Relaxed structures from a DFT study of the B20 CoSi(001) / 7.8 F atoms per nm² / B20 CoSi(001) junction

They can include metastable forms and reference structures, such as a clean host or a free molecule. Learned potentials proposed many of the starting structures, and made any amorphous part.

One of the parted halves (44 Co, 4 F and 44 Si atoms), relaxed in r2SCAN with the first 32 atoms held:
92
Lattice="8.7648 0 0 0 8.7648 0 0 0 37" pbc="T T F"
Si 0.047 0.868 6.547
Si 4.429 0.868 6.547
Co 0.915 3.106 6.5
Co 5.297 3.106 6.5
Si 0.047 5.25 6.547
Si 4.429 5.25 6.547
Co 0.915 7.488 6.5
Co 5.297 7.488 6.5
Co 2.191 0.915 7.415
Co 6.574 0.915 7.415
Si 3.059 3.059 7.368
Si 7.441 3.059 7.368
Co 2.191 5.297 7.415
Co 6.574 5.297 7.415
Si 3.059 7.441 7.368
Si 7.441 7.441 7.368
Co 0 0 8.691
Co 4.382 0 8.691
Si 0.868 2.238 8.738
Si 5.25 2.238 8.738
Co 0 4.382 8.691
Co 4.382 4.382 8.691
Si 0.868 6.621 8.738
Si 5.25 6.621 8.738
Si 2.238 0.047 9.559
Si 6.621 0.047 9.559
Co 3.106 2.191 9.606
Co 7.488 2.191 9.606
Si 2.238 4.429 9.559
Si 6.621 4.429 9.559
Co 3.106 6.574 9.606
Co 7.488 6.574 9.606
Si 0.043 0.865 10.936
Si 4.429 0.865 10.936
Co 0.914 3.102 10.886
Co 5.296 3.099 10.886
Si 0.049 5.243 10.934
Si 4.428 5.246 10.934
Co 0.908 7.483 10.887
Co 5.293 7.486 10.886
Si 7.44 3.053 11.748
Si 3.053 7.445 11.748
Co 2.187 0.921 11.785
Co 6.57 0.907 11.8
Si 3.051 3.059 11.756
Co 2.194 5.291 11.798
Co 6.57 5.291 11.792
Si 7.436 7.437 11.754
Co 4.356 0.013 13.08
Co 8.735 0.005 13.078
Si 0.87 2.241 13.138
Si 5.237 2.226 13.127
Co 0 4.371 13.071
Co 4.368 4.373 13.074
Si 0.849 6.605 13.116
Si 5.254 6.628 13.118
Si 2.199 0.089 13.93
Si 6.646 4.408 13.93
Co 3.107 6.59 13.945
Si 6.619 0.051 13.983
Co 3.096 2.207 14.005
Co 7.494 2.17 13.972
Si 2.256 4.449 13.994
Co 7.49 6.549 13.976
Co 5.321 3.111 15.217
Co 0.858 7.495 15.192
Co 5.305 7.497 15.229
Co 0.916 3.131 15.254
Si 4.466 5.282 15.301
Si 4.428 0.949 15.409
Si 0.025 0.94 15.469
Si 0.094 5.25 15.461
Si 2.919 7.582 15.981
Si 7.467 3.092 16.111
Co 6.646 5.21 16.133
Si 7.446 7.379 16.135
Co 2.182 1.017 16.187
Co 6.545 1.016 16.197
Co 2.294 5.392 16.192
Si 3.014 3.127 16.261
Co 4.461 4.507 17.352
Co 4.252 8.615 17.399
Co 8.527 8.705 17.44
Co 5.965 6.889 17.778
Si 3.756 6.48 17.869
Si 6.414 0.268 18.314
Si 6.455 4.847 18.297
Si 2.451 0.657 18.352
F 1.19 8.452 18.907
F 7.359 4.073 19.347
F 2.429 1.731 19.523
F 6.403 1.068 19.699

One of the parted halves (40 Co, 2 F and 40 Si atoms), relaxed in r2SCAN with the first 32 atoms held:
82
Lattice="8.7648 0 0 0 8.7648 0 0 0 37" pbc="T T F"
Co 3.499 3.293 27.436
Co 7.882 3.293 27.436
Co 3.499 7.676 27.436
Co 7.882 7.676 27.436
Si 2.632 1.055 27.483
Si 7.014 1.055 27.483
Si 2.632 5.437 27.483
Si 7.014 5.437 27.483
Si 1.261 3.246 28.303
Si 5.643 3.246 28.303
Si 1.261 7.629 28.303
Si 5.643 7.629 28.303
Co 0.393 1.102 28.35
Co 4.776 1.102 28.35
Co 0.393 5.484 28.35
Co 4.776 5.484 28.35
Co 2.585 0.187 29.627
Co 6.967 0.187 29.627
Co 2.585 4.57 29.627
Co 6.967 4.57 29.627
Si 3.452 2.426 29.674
Si 7.835 2.426 29.674
Si 3.452 6.808 29.674
Si 7.835 6.808 29.674
Si 0.441 0.235 30.494
Si 4.823 0.235 30.494
Co 1.308 2.379 30.542
Co 5.69 2.379 30.542
Si 0.441 4.617 30.494
Si 4.823 4.617 30.494
Co 1.308 6.761 30.542
Co 5.69 6.761 30.542
F 3.683 2.515 19.224
F 8.065 6.897 19.224
Si 3.41 2.291 20.81
Si 7.793 6.674 20.81
Co 2.588 0.103 21.032
Si 7.805 2.317 21
Co 6.971 4.485 21.031
Si 3.422 6.7 21
Co 6.973 0.175 21.062
Co 2.591 4.558 21.062
Si 0.421 0.223 21.597
Si 4.786 0.23 21.56
Si 0.404 4.613 21.562
Si 4.804 4.605 21.598
Co 1.291 2.364 21.786
Co 5.631 2.366 21.822
Co 1.249 6.749 21.823
Co 5.674 6.746 21.786
Co 3.512 3.258 23.048
Co 7.894 7.64 23.049
Si 2.625 1.041 23.09
Si 7.002 1.045 23.107
Co 7.894 3.276 23.092
Si 2.62 5.427 23.106
Si 7.007 5.424 23.09
Co 3.512 7.658 23.092
Si 1.271 3.251 23.893
Si 5.637 3.256 23.907
Si 1.255 7.639 23.907
Si 5.653 7.633 23.893
Co 0.378 1.106 23.967
Co 4.751 1.107 23.962
Co 0.369 5.489 23.962
Co 4.761 5.489 23.967
Co 6.963 0.189 25.249
Co 2.581 4.571 25.249
Co 2.584 0.191 25.252
Si 3.448 2.43 25.287
Si 7.832 2.426 25.296
Co 6.967 4.573 25.252
Si 3.45 6.809 25.296
Si 7.83 6.813 25.287
Si 0.44 0.239 26.106
Si 4.822 0.238 26.105
Si 0.44 4.62 26.105
Si 4.822 4.622 26.106
Co 1.309 2.384 26.153
Co 5.688 2.385 26.154
Co 1.306 6.767 26.154
Co 5.691 6.766 26.153

One of the parted halves (44 Co, 5 F and 44 Si atoms), relaxed in r2SCAN with the first 32 atoms held:
93
Lattice="8.7648 0 0 0 8.7648 0 0 0 37" pbc="T T F"
Si 0.047 0.868 6.547
Si 4.429 0.868 6.547
Co 0.915 3.106 6.5
Co 5.297 3.106 6.5
Si 0.047 5.25 6.547
Si 4.429 5.25 6.547
Co 0.915 7.488 6.5
Co 5.297 7.488 6.5
Co 2.191 0.915 7.415
Co 6.574 0.915 7.415
Si 3.059 3.059 7.368
Si 7.441 3.059 7.368
Co 2.191 5.297 7.415
Co 6.574 5.297 7.415
Si 3.059 7.441 7.368
Si 7.441 7.441 7.368
Co 0 0 8.691
Co 4.382 0 8.691
Si 0.868 2.238 8.738
Si 5.25 2.238 8.738
Co 0 4.382 8.691
Co 4.382 4.382 8.691
Si 0.868 6.621 8.738
Si 5.25 6.621 8.738
Si 2.238 0.047 9.559
Si 6.621 0.047 9.559
Co 3.106 2.191 9.606
Co 7.488 2.191 9.606
Si 2.238 4.429 9.559
Si 6.621 4.429 9.559
Co 3.106 6.574 9.606
Co 7.488 6.574 9.606
Si 0.05 0.862 10.929
Si 4.429 0.868 10.93
Co 0.91 3.1 10.885
Co 5.292 3.106 10.89
Si 0.046 5.243 10.935
Si 4.425 5.245 10.94
Co 0.915 7.48 10.884
Co 5.296 7.482 10.887
Si 7.443 7.432 11.745
Co 2.187 0.913 11.792
Co 6.574 0.915 11.79
Si 3.049 3.062 11.756
Si 7.437 3.052 11.756
Co 2.19 5.292 11.795
Co 6.567 5.285 11.803
Si 3.051 7.44 11.757
Co 4.358 0.018 13.061
Si 0.844 2.222 13.128
Si 5.251 2.249 13.127
Co 4.359 4.385 13.096
Co 8.749 4.371 13.071
Si 0.87 6.609 13.126
Si 5.236 6.615 13.114
Co 0 8.755 13.057
Si 6.65 0.036 13.92
Si 2.245 0.063 13.976
Co 3.072 2.226 13.961
Co 7.485 2.159 14
Si 6.641 4.421 13.978
Si 2.208 4.455 13.978
Co 7.503 6.547 13.951
Co 3.105 6.589 13.989
Co 0.802 3.104 15.236
Co 0.921 7.481 15.223
Co 5.314 7.537 15.171
Si 4.453 0.952 15.272
Co 5.329 3.123 15.255
Si 4.431 5.305 15.369
Si 0.056 0.851 15.468
Si 0.034 5.244 15.477
Co 2.215 0.956 16.148
Si 2.848 3.1 16.095
Co 6.609 5.373 16.135
Si 7.554 7.441 16.077
Co 6.63 0.747 16.157
Si 7.447 3.08 16.24
Co 2.216 5.326 16.155
Si 2.971 7.497 16.277
Co 4.337 0.173 17.27
Co 4.246 4.155 17.365
Co 4.722 6.489 17.404
Co 5.792 2.287 17.638
Si 6.17 8.125 18.025
Si 3.57 2.068 18.122
Si 6.303 4.406 18.129
F 1.695 5.683 18.597
Si 3.297 5.528 18.781
F 7.099 8.085 19.314
F 2.696 2.11 19.458
F 7.049 4.819 19.468
F 3.447 5.507 20.354

One of the parted halves (40 Co, 1 F and 40 Si atoms), relaxed in r2SCAN with the first 32 atoms held:
81
Lattice="8.7648 0 0 0 8.7648 0 0 0 37" pbc="T T F"
Co 3.499 3.293 27.436
Co 7.882 3.293 27.436
Co 3.499 7.676 27.436
Co 7.882 7.676 27.436
Si 2.632 1.055 27.483
Si 7.014 1.055 27.483
Si 2.632 5.437 27.483
Si 7.014 5.437 27.483
Si 1.261 3.246 28.303
Si 5.643 3.246 28.303
Si 1.261 7.629 28.303
Si 5.643 7.629 28.303
Co 0.393 1.102 28.35
Co 4.776 1.102 28.35
Co 0.393 5.484 28.35
Co 4.776 5.484 28.35
Co 2.585 0.187 29.627
Co 6.967 0.187 29.627
Co 2.585 4.57 29.627
Co 6.967 4.57 29.627
Si 3.452 2.426 29.674
Si 7.835 2.426 29.674
Si 3.452 6.808 29.674
Si 7.835 6.808 29.674
Si 0.441 0.235 30.494
Si 4.823 0.235 30.494
Co 1.308 2.379 30.542
Co 5.69 2.379 30.542
Si 0.441 4.617 30.494
Si 4.823 4.617 30.494
Co 1.308 6.761 30.542
Co 5.69 6.761 30.542
F 8.075 6.91 19.223
Si 7.802 6.667 20.809
Co 2.607 0.152 21.003
Si 3.413 2.334 20.975
Si 7.795 2.32 21
Co 2.61 4.533 21.008
Co 6.976 4.49 21.034
Si 3.435 6.718 20.973
Co 6.979 0.18 21.06
Si 0.432 0.218 21.605
Si 4.801 0.206 21.563
Si 0.412 4.617 21.569
Si 4.801 4.602 21.573
Co 1.26 2.376 21.799
Co 5.624 2.374 21.807
Co 1.277 6.74 21.808
Co 5.68 6.74 21.781
Co 7.899 7.637 23.039
Si 2.623 1.047 23.093
Si 7.002 1.045 23.107
Co 3.503 3.28 23.088
Co 7.89 3.275 23.094
Si 2.629 5.431 23.097
Si 7.009 5.424 23.094
Co 3.511 7.662 23.084
Si 1.261 3.256 23.909
Si 5.64 3.257 23.91
Si 1.26 7.637 23.901
Si 5.654 7.634 23.889
Co 0.381 1.104 23.963
Co 4.758 1.104 23.963
Co 0.376 5.49 23.96
Co 4.763 5.489 23.966
Co 6.966 0.187 25.249
Co 2.584 0.192 25.252
Si 3.448 2.426 25.295
Si 7.832 2.424 25.297
Co 2.582 4.575 25.253
Co 6.967 4.573 25.254
Si 3.45 6.81 25.292
Si 7.833 6.812 25.284
Si 0.44 0.238 26.105
Si 4.823 0.237 26.105
Si 0.439 4.623 26.106
Si 4.822 4.623 26.107
Co 5.692 6.767 26.149
Co 1.306 2.384 26.155
Co 5.688 2.384 26.154
Co 1.306 6.768 26.152

One of the parted halves (44 Co, 4 F and 44 Si atoms), relaxed in r2SCAN with the first 32 atoms held:
92
Lattice="8.7648 0 0 0 8.7648 0 0 0 37" pbc="T T F"
Si 0.047 0.868 6.547
Si 4.429 0.868 6.547
Co 0.915 3.106 6.5
Co 5.297 3.106 6.5
Si 0.047 5.25 6.547
Si 4.429 5.25 6.547
Co 0.915 7.488 6.5
Co 5.297 7.488 6.5
Co 2.191 0.915 7.415
Co 6.574 0.915 7.415
Si 3.059 3.059 7.368
Si 7.441 3.059 7.368
Co 2.191 5.297 7.415
Co 6.574 5.297 7.415
Si 3.059 7.441 7.368
Si 7.441 7.441 7.368
Co 0 0 8.691
Co 4.382 0 8.691
Si 0.868 2.238 8.738
Si 5.25 2.238 8.738
Co 0 4.382 8.691
Co 4.382 4.382 8.691
Si 0.868 6.621 8.738
Si 5.25 6.621 8.738
Si 2.238 0.047 9.559
Si 6.621 0.047 9.559
Co 3.106 2.191 9.606
Co 7.488 2.191 9.606
Si 2.238 4.429 9.559
Si 6.621 4.429 9.559
Co 3.106 6.574 9.606
Co 7.488 6.574 9.606
Si 0.048 0.862 10.931
Si 4.426 0.865 10.938
Co 0.914 3.099 10.883
Co 5.293 3.103 10.888
Si 0.048 5.245 10.931
Si 4.426 5.247 10.938
Co 0.914 7.482 10.883
Co 5.293 7.486 10.888
Si 7.439 7.433 11.75
Co 2.193 0.917 11.791
Co 6.565 0.909 11.797
Si 3.052 3.063 11.759
Si 7.439 3.051 11.75
Co 2.193 5.299 11.792
Co 6.565 5.291 11.797
Si 3.052 7.446 11.759
Co 4.361 0.007 13.089
Si 0.857 2.228 13.128
Si 5.244 2.239 13.127
Co 0 4.375 13.057
Co 4.361 4.389 13.089
Si 0.857 6.61 13.129
Si 5.244 6.622 13.127
Co 0 8.757 13.057
Si 6.653 0.021 13.935
Si 6.653 4.403 13.935
Si 2.218 0.079 13.967
Co 3.091 2.224 13.986
Co 7.491 2.164 13.973
Si 2.218 4.461 13.967
Co 7.491 6.547 13.972
Co 3.092 6.606 13.986
Co 0.848 3.108 15.235
Co 5.322 3.134 15.235
Co 0.849 7.49 15.235
Co 5.322 7.517 15.234
Si 4.45 0.95 15.349
Si 4.448 5.331 15.35
Si 0.059 0.862 15.458
Si 0.059 5.244 15.458
Co 6.649 0.833 16.106
Si 2.896 3.171 16.136
Co 6.649 5.217 16.103
Si 2.897 7.553 16.135
Co 2.236 0.998 16.18
Si 7.461 3.033 16.2
Co 2.236 5.381 16.18
Si 7.461 7.414 16.2
Co 4.321 4.353 17.334
Co 4.322 8.734 17.331
Co 5.656 2.249 17.609
Co 5.653 6.63 17.606
Si 3.505 1.924 18.086
Si 3.504 6.309 18.085
Si 6.38 4.301 18.165
Si 6.379 8.679 18.166
F 2.66 2.172 19.411
F 2.657 6.564 19.408
F 7.275 0.112 19.467
F 7.282 4.494 19.462

One of the parted halves (40 Co, 2 F and 40 Si atoms), relaxed in r2SCAN with the first 32 atoms held:
82
Lattice="8.7648 0 0 0 8.7648 0 0 0 37" pbc="T T F"
Co 3.499 3.293 27.436
Co 7.882 3.293 27.436
Co 3.499 7.676 27.436
Co 7.882 7.676 27.436
Si 2.632 1.055 27.483
Si 7.014 1.055 27.483
Si 2.632 5.437 27.483
Si 7.014 5.437 27.483
Si 1.261 3.246 28.303
Si 5.643 3.246 28.303
Si 1.261 7.629 28.303
Si 5.643 7.629 28.303
Co 0.393 1.102 28.35
Co 4.776 1.102 28.35
Co 0.393 5.484 28.35
Co 4.776 5.484 28.35
Co 2.585 0.187 29.627
Co 6.967 0.187 29.627
Co 2.585 4.57 29.627
Co 6.967 4.57 29.627
Si 3.452 2.426 29.674
Si 7.835 2.426 29.674
Si 3.452 6.808 29.674
Si 7.835 6.808 29.674
Si 0.441 0.235 30.494
Si 4.823 0.235 30.494
Co 1.308 2.379 30.542
Co 5.69 2.379 30.542
Si 0.441 4.617 30.494
Si 4.823 4.617 30.494
Co 1.308 6.761 30.542
Co 5.69 6.761 30.542
F 8.072 2.506 19.235
F 8.071 6.892 19.236
Si 7.779 2.279 20.817
Si 7.78 6.661 20.817
Co 2.6 0.146 21.01
Si 3.42 2.333 20.981
Co 2.599 4.528 21.01
Si 3.42 6.716 20.981
Co 6.956 0.131 21.085
Co 6.956 4.514 21.084
Si 0.41 0.242 21.595
Si 4.791 0.215 21.564
Si 0.41 4.625 21.595
Si 4.791 4.597 21.563
Co 1.27 2.363 21.818
Co 5.649 2.364 21.796
Co 1.27 6.746 21.818
Co 5.649 6.746 21.796
Co 7.9 3.248 23.048
Co 7.9 7.63 23.048
Si 2.624 1.047 23.096
Si 7.006 1.039 23.101
Co 3.509 3.281 23.09
Si 2.624 5.429 23.096
Si 7.006 5.421 23.101
Co 3.51 7.664 23.09
Si 1.258 3.255 23.906
Si 5.652 3.252 23.894
Si 1.258 7.638 23.906
Si 5.652 7.635 23.894
Co 0.375 1.107 23.963
Co 4.757 1.106 23.968
Co 0.375 5.49 23.963
Co 4.757 5.489 23.968
Co 6.967 0.186 25.248
Co 6.967 4.568 25.248
Co 2.582 0.192 25.252
Si 3.449 2.428 25.295
Si 7.833 2.429 25.287
Co 2.581 4.575 25.252
Si 3.449 6.81 25.295
Si 7.833 6.811 25.287
Si 0.44 0.239 26.106
Si 4.824 0.238 26.106
Si 0.44 4.621 26.106
Si 4.824 4.62 26.106
Co 1.306 2.385 26.155
Co 5.692 2.384 26.151
Co 1.306 6.767 26.155
Co 5.692 6.766 26.151

One of the parted halves (44 Co, 6 F and 44 Si atoms), relaxed in r2SCAN with the first 32 atoms held:
94
Lattice="8.7648 0 0 0 8.7648 0 0 0 37" pbc="T T F"
Si 0.047 0.868 6.547
Si 4.429 0.868 6.547
Co 0.915 3.106 6.5
Co 5.297 3.106 6.5
Si 0.047 5.25 6.547
Si 4.429 5.25 6.547
Co 0.915 7.488 6.5
Co 5.297 7.488 6.5
Co 2.191 0.915 7.415
Co 6.574 0.915 7.415
Si 3.059 3.059 7.368
Si 7.441 3.059 7.368
Co 2.191 5.297 7.415
Co 6.574 5.297 7.415
Si 3.059 7.441 7.368
Si 7.441 7.441 7.368
Co 0 0 8.691
Co 4.382 0 8.691
Si 0.868 2.238 8.738
Si 5.25 2.238 8.738
Co 0 4.382 8.691
Co 4.382 4.382 8.691
Si 0.868 6.621 8.738
Si 5.25 6.621 8.738
Si 2.238 0.047 9.559
Si 6.621 0.047 9.559
Co 3.106 2.191 9.606
Co 7.488 2.191 9.606
Si 2.238 4.429 9.559
Si 6.621 4.429 9.559
Co 3.106 6.574 9.606
Co 7.488 6.574 9.606
Si 0.046 0.865 10.936
Si 4.434 0.874 10.933
Co 0.911 3.096 10.891
Co 5.304 3.1 10.892
Si 0.047 5.239 10.935
Si 4.43 5.243 10.929
Co 0.905 7.483 10.881
Co 5.297 7.486 10.882
Si 3.044 7.447 11.739
Co 2.185 0.922 11.788
Co 6.576 0.918 11.81
Si 7.446 3.045 11.767
Si 3.048 3.057 11.757
Co 2.188 5.29 11.787
Co 6.577 5.282 11.797
Si 7.437 7.434 11.752
Co 4.341 0.019 13.056
Si 5.255 2.236 13.15
Co 4.374 4.374 13.063
Co 8.76 4.364 13.079
Si 0.848 6.604 13.112
Si 5.247 6.627 13.087
Co 8.737 8.761 13.071
Si 0.853 2.22 13.16
Co 3.078 6.599 13.929
Si 6.633 0.049 13.968
Si 2.203 0.09 13.95
Co 3.111 2.217 13.996
Si 2.243 4.442 13.978
Si 6.669 4.418 13.965
Co 7.498 6.545 13.981
Co 7.501 2.162 14.051
Co 5.242 7.525 15.142
Co 0.898 3.125 15.239
Si 4.451 5.324 15.235
Co 0.848 7.494 15.199
Co 5.345 3.156 15.251
Si 4.397 0.91 15.383
Si 0.047 5.221 15.503
Si 0.018 0.892 15.601
Co 2.197 1.043 16.147
Si 2.89 7.492 16.055
Si 7.507 7.472 16.093
Co 6.55 0.826 16.214
Co 2.267 5.342 16.171
Co 6.607 5.288 16.166
Si 2.948 3.168 16.263
Si 7.417 3.068 16.395
Co 4.505 4.536 17.255
Co 4.699 2.119 17.351
Co 5.822 7.207 17.524
Co 4.047 8.647 17.451
F 7.993 3.052 17.917
Si 3.652 6.433 18.116
Si 2.218 0.748 18.348
Si 6.003 0.445 18.413
Si 6.175 5.342 18.456
F 1.095 8.579 18.981
F 2.28 1.955 19.384
F 2.932 6.339 19.533
F 6.635 0.911 19.785
F 6.793 4.806 19.802

One of the parted halves (40 Co and 40 Si atoms), relaxed in r2SCAN with the first 32 atoms held:
80
Lattice="8.7648 0 0 0 8.7648 0 0 0 37" pbc="T T F"
Co 3.499 3.293 27.436
Co 7.882 3.293 27.436
Co 3.499 7.676 27.436
Co 7.882 7.676 27.436
Si 2.632 1.055 27.483
Si 7.014 1.055 27.483
Si 2.632 5.437 27.483
Si 7.014 5.437 27.483
Si 1.261 3.246 28.303
Si 5.643 3.246 28.303
Si 1.261 7.629 28.303
Si 5.643 7.629 28.303
Co 0.393 1.102 28.35
Co 4.776 1.102 28.35
Co 0.393 5.484 28.35
Co 4.776 5.484 28.35
Co 2.585 0.187 29.627
Co 6.967 0.187 29.627
Co 2.585 4.57 29.627
Co 6.967 4.57 29.627
Si 3.452 2.426 29.674
Si 7.835 2.426 29.674
Si 3.452 6.808 29.674
Si 7.835 6.808 29.674
Si 0.441 0.235 30.494
Si 4.823 0.235 30.494
Co 1.308 2.379 30.542
Co 5.69 2.379 30.542
Si 0.441 4.617 30.494
Si 4.823 4.617 30.494
Co 1.308 6.761 30.542
Co 5.69 6.761 30.542
Co 2.607 0.153 21.005
Co 6.99 0.152 21.004
Si 3.415 2.334 20.965
Si 7.797 2.334 20.964
Co 2.608 4.534 21.005
Co 6.991 4.535 21.004
Si 3.414 6.717 20.965
Si 7.797 6.717 20.962
Si 0.42 0.212 21.579
Si 4.803 0.211 21.58
Si 0.421 4.595 21.579
Si 4.803 4.595 21.579
Co 1.26 2.367 21.797
Co 5.642 2.367 21.796
Co 1.26 6.749 21.797
Co 5.642 6.749 21.797
Si 2.622 1.048 23.094
Si 7.003 1.046 23.094
Co 3.5 3.276 23.084
Co 7.883 3.277 23.084
Si 2.622 5.43 23.095
Si 7.006 5.43 23.094
Co 3.499 7.66 23.085
Co 7.883 7.659 23.084
Si 1.256 3.254 23.905
Si 5.639 3.255 23.904
Si 1.256 7.638 23.906
Si 5.639 7.637 23.905
Co 0.377 1.104 23.963
Co 4.76 1.104 23.962
Co 0.377 5.487 23.964
Co 4.759 5.486 23.963
Co 2.581 0.191 25.253
Co 6.963 0.191 25.252
Si 3.447 2.425 25.294
Si 7.828 2.425 25.292
Co 2.58 4.574 25.252
Co 6.963 4.574 25.253
Si 3.447 6.807 25.294
Si 7.829 6.807 25.293
Si 0.438 0.239 26.106
Si 4.82 0.239 26.106
Si 0.438 4.622 26.107
Si 4.82 4.621 26.107
Co 1.304 2.383 26.153
Co 5.686 2.383 26.153
Co 1.304 6.766 26.153
Co 5.686 6.766 26.153

One of the parted halves (44 Co, 4 F and 44 Si atoms, net moment 9.8 μB), relaxed in r2SCAN with the first 32 atoms held:
92
Lattice="8.7648 0 0 0 8.7648 0 0 0 37" pbc="T T F"
Si 0.047 0.868 6.547
Si 4.429 0.868 6.547
Co 0.915 3.106 6.5
Co 5.297 3.106 6.5
Si 0.047 5.25 6.547
Si 4.429 5.25 6.547
Co 0.915 7.488 6.5
Co 5.297 7.488 6.5
Co 2.191 0.915 7.415
Co 6.574 0.915 7.415
Si 3.059 3.059 7.368
Si 7.441 3.059 7.368
Co 2.191 5.297 7.415
Co 6.574 5.297 7.415
Si 3.059 7.441 7.368
Si 7.441 7.441 7.368
Co 0 0 8.691
Co 4.382 0 8.691
Si 0.868 2.238 8.738
Si 5.25 2.238 8.738
Co 0 4.382 8.691
Co 4.382 4.382 8.691
Si 0.868 6.621 8.738
Si 5.25 6.621 8.738
Si 2.238 0.047 9.559
Si 6.621 0.047 9.559
Co 3.106 2.191 9.606
Co 7.488 2.191 9.606
Si 2.238 4.429 9.559
Si 6.621 4.429 9.559
Co 3.106 6.574 9.606
Co 7.488 6.574 9.606
Si 0.053 0.873 10.947
Si 4.433 0.873 10.943
Co 0.915 3.103 10.897
Co 5.298 3.114 10.892
Si 0.057 5.257 10.942
Si 4.429 5.254 10.947
Co 0.916 7.494 10.893
Co 5.296 7.485 10.896
Si 7.444 7.445 11.75
Co 2.199 0.933 11.827
Co 6.572 0.917 11.81
Si 3.054 3.07 11.758
Si 7.441 3.053 11.753
Co 2.191 5.308 11.812
Co 6.581 5.307 11.827
Si 3.052 7.444 11.761
Co 4.337 0.005 13.093
Si 5.25 2.245 13.126
Co 4.349 4.379 13.093
Co 8.74 4.377 13.081
Si 5.236 6.625 13.129
Co 8.755 8.75 13.083
Si 0.858 2.234 13.15
Si 0.873 6.622 13.151
Si 2.21 0.074 13.985
Si 6.644 0.051 13.95
Co 3.107 2.209 14.029
Co 7.506 2.19 14.018
Si 6.634 4.421 13.958
Si 2.222 4.468 13.977
Co 3.102 6.61 14.041
Co 7.511 6.555 14.007
Co 5.313 3.131 15.228
Co 5.331 7.518 15.217
Co 0.872 3.138 15.257
Co 0.859 7.512 15.273
Si 4.451 0.923 15.372
Si 4.45 5.31 15.366
Si 0.036 0.877 15.502
Si 0.034 5.259 15.512
Co 6.61 0.905 16.114
Co 6.606 5.287 16.114
Co 2.222 0.999 16.24
Si 2.913 3.168 16.19
Co 2.226 5.38 16.24
Si 2.908 7.551 16.193
Si 7.461 3.083 16.255
Si 7.46 7.465 16.262
Co 4.367 4.336 17.371
Co 4.367 8.714 17.373
Co 5.77 2.241 17.791
Co 5.772 6.624 17.794
Si 3.574 1.942 18.129
Si 3.574 6.326 18.13
Si 6.463 4.344 18.189
Si 6.463 8.727 18.192
F 2.693 2.112 19.446
F 2.695 6.5 19.447
F 7.356 0.185 19.498
F 7.362 4.561 19.492

One of the parted halves (40 Co, 2 F and 40 Si atoms), relaxed in r2SCAN with the first 32 atoms held:
82
Lattice="8.7648 0 0 0 8.7648 0 0 0 37" pbc="T T F"
Co 3.499 3.293 27.436
Co 7.882 3.293 27.436
Co 3.499 7.676 27.436
Co 7.882 7.676 27.436
Si 2.632 1.055 27.483
Si 7.014 1.055 27.483
Si 2.632 5.437 27.483
Si 7.014 5.437 27.483
Si 1.261 3.246 28.303
Si 5.643 3.246 28.303
Si 1.261 7.629 28.303
Si 5.643 7.629 28.303
Co 0.393 1.102 28.35
Co 4.776 1.102 28.35
Co 0.393 5.484 28.35
Co 4.776 5.484 28.35
Co 2.585 0.187 29.627
Co 6.967 0.187 29.627
Co 2.585 4.57 29.627
Co 6.967 4.57 29.627
Si 3.452 2.426 29.674
Si 7.835 2.426 29.674
Si 3.452 6.808 29.674
Si 7.835 6.808 29.674
Si 0.441 0.235 30.494
Si 4.823 0.235 30.494
Co 1.308 2.379 30.542
Co 5.69 2.379 30.542
Si 0.441 4.617 30.494
Si 4.823 4.617 30.494
Co 1.308 6.761 30.542
Co 5.69 6.761 30.542
F 8.096 2.442 19.182
F 8.099 6.823 19.184
Si 7.79 2.287 20.768
Si 7.789 6.668 20.769
Co 2.598 0.139 20.948
Si 3.435 2.346 20.908
Co 2.597 4.521 20.949
Si 3.435 6.728 20.908
Co 6.96 0.124 21.062
Co 6.96 4.506 21.063
Si 4.783 0.204 21.513
Si 4.783 4.586 21.51
Si 0.41 0.23 21.566
Si 0.41 4.612 21.567
Co 5.668 2.35 21.786
Co 1.287 2.352 21.791
Co 1.288 6.734 21.792
Co 5.668 6.732 21.785
Co 7.912 3.256 23.044
Co 7.912 7.639 23.042
Si 2.644 1.049 23.067
Si 7.019 1.05 23.095
Co 3.529 3.28 23.07
Si 2.644 5.432 23.067
Si 7.018 5.433 23.095
Co 3.529 7.662 23.07
Si 1.276 3.252 23.881
Si 5.664 3.252 23.875
Si 1.276 7.634 23.881
Si 5.663 7.634 23.875
Co 0.388 1.112 23.955
Co 4.766 1.114 23.965
Co 0.388 5.494 23.955
Co 4.766 5.496 23.966
Co 2.585 0.186 25.234
Co 6.966 0.181 25.238
Co 2.585 4.568 25.233
Co 6.967 4.564 25.238
Si 3.452 2.425 25.285
Si 7.837 2.426 25.276
Si 3.452 6.808 25.284
Si 7.837 6.808 25.276
Si 0.444 0.231 26.091
Si 4.827 0.23 26.094
Co 5.7 2.376 26.148
Si 0.444 4.614 26.091
Si 4.827 4.612 26.094
Co 5.7 6.759 26.148
Co 1.313 2.378 26.15
Co 1.313 6.76 26.15
